Relaxed surfaces of ReTi2Cu6Te4Se8Cs3 (P1)

Miller indices refer to the conventional cell with roughly a = 8.1 Å, b = 12.8 Å, c = 8.3 Å, alpha = 108.0°, beta = 104.1°, gamma = 71.6°. A slab's termination, or an adsorbate's site, needn't be the most stable one. Unless it was free, the lattice is the bulk crystal's, which may come from another functional.

A (001) slab (6 Cs, 12 Cu, 2 Re, 16 Se, 8 Te and 4 Ti atoms), relaxed in r2SCAN with the first 15 atoms held:
48
Lattice="8.161 0 0 -4.0651 12.0776 0 0 0 31.7738" pbc="T T F"
Se -1.978 8.06 13.364
Se 1.951 8.062 13.358
Se 2.103 4.06 13.45
Se 6.038 4.062 13.544
Te -2.002 12.033 13.551
Te 2.094 12.033 13.601
Cs 3.916 6.301 15.819
Cs 0.239 2.38 15.954
Cs -0.103 9.583 16.026
Te 6.049 0.055 18.293
Se -2.091 12.045 18.324
Te 6.053 4.195 18.439
Se 2.032 4.125 18.516
Se -2.135 8.047 18.46
Se 1.994 8.049 18.47
Cs 2.486 0.167 8.596
Cs 1.997 7.583 8.556
Se 0.039 9.942 10.545
Te 4.1 10.06 10.504
Te -0.018 2.145 10.65
Se -0.035 5.968 10.708
Se 4.109 5.97 10.685
Se 4.146 2.063 10.766
Re 0.011 0.017 12.05
Cu 2.041 6.014 11.999
Ti -0.016 7.977 12.002
Cu -1.994 10.038 11.973
Cu 2.025 10.051 11.995
Cu 2.073 2.039 12.098
Ti 4.096 4.055 12.115
Cu 6.112 6.006 12.071
Cu 6.135 2.058 12.195
Cu 3.971 0.06 19.75
Cu 8.122 0.064 19.75
Re 6.06 2.074 19.835
Cu -0.077 8.079 19.777
Cu 4.017 8.098 19.825
Ti -2.114 10.084 19.753
Cu -0.03 4.081 19.88
Cu 4.022 4.102 19.943
Ti 1.982 6.102 19.871
Se -0.157 10.13 21.119
Se 4.114 10.15 21.145
Se 0 6.109 21.22
Se 3.938 6.127 21.27
Te -0.08 2.026 21.357
Te 4.054 2.014 21.369
Cs 1.956 8.325 23.251

A (001) slab (6 Cs, 12 Cu, 2 Re, 16 Se, 8 Te and 4 Ti atoms), relaxed in r2SCAN with the first 15 atoms held:
48
Lattice="8.161 0 0 -4.0651 12.0776 0 0 0 31.8374" pbc="T T F"
Se -1.978 8.06 13.293
Se 1.951 8.062 13.287
Se 2.103 4.06 13.379
Se 6.038 4.062 13.473
Te -2.002 12.033 13.48
Te 2.094 12.033 13.53
Cs 3.916 6.301 15.748
Cs 0.239 2.38 15.883
Cs -0.103 9.583 15.954
Te 6.049 0.055 18.222
Se -2.091 12.045 18.253
Se 2.032 4.125 18.445
Te 6.053 4.195 18.368
Se -2.135 8.047 18.388
Se 1.994 8.049 18.399
Cs 1.939 7.653 8.388
Te 4.118 10.108 10.429
Se 0.029 9.972 10.504
Te -0.003 2.099 10.565
Se 4.101 5.974 10.637
Se 4.118 2.043 10.694
Se -0.026 5.976 10.655
Cu 2.046 6.021 11.932
Ti -0.014 8.01 11.925
Cu -1.99 10.051 11.903
Cu 2.038 10.062 11.911
Re 0.012 0.018 11.985
Cu 2.074 2.025 12.024
Ti 4.095 4.022 12.036
Cu 6.115 6.007 11.994
Cu 6.129 2.042 12.093
Cu 3.962 0.034 19.663
Cu 8.13 0.039 19.661
Cu -0.076 8.101 19.703
Ti -2.113 10.075 19.679
Re 6.062 2.07 19.762
Cu -0.017 4.072 19.818
Ti 1.984 6.115 19.778
Cu 4.011 8.116 19.751
Cu 4.007 4.09 19.879
Se -0.163 10.138 21.061
Se 4.117 10.156 21.082
Se 0.016 6.133 21.165
Se 3.924 6.143 21.218
Te -0.036 1.992 21.276
Te 4.013 1.979 21.288
Cs 1.963 8.45 23.067
Cs 6.072 4.464 23.233
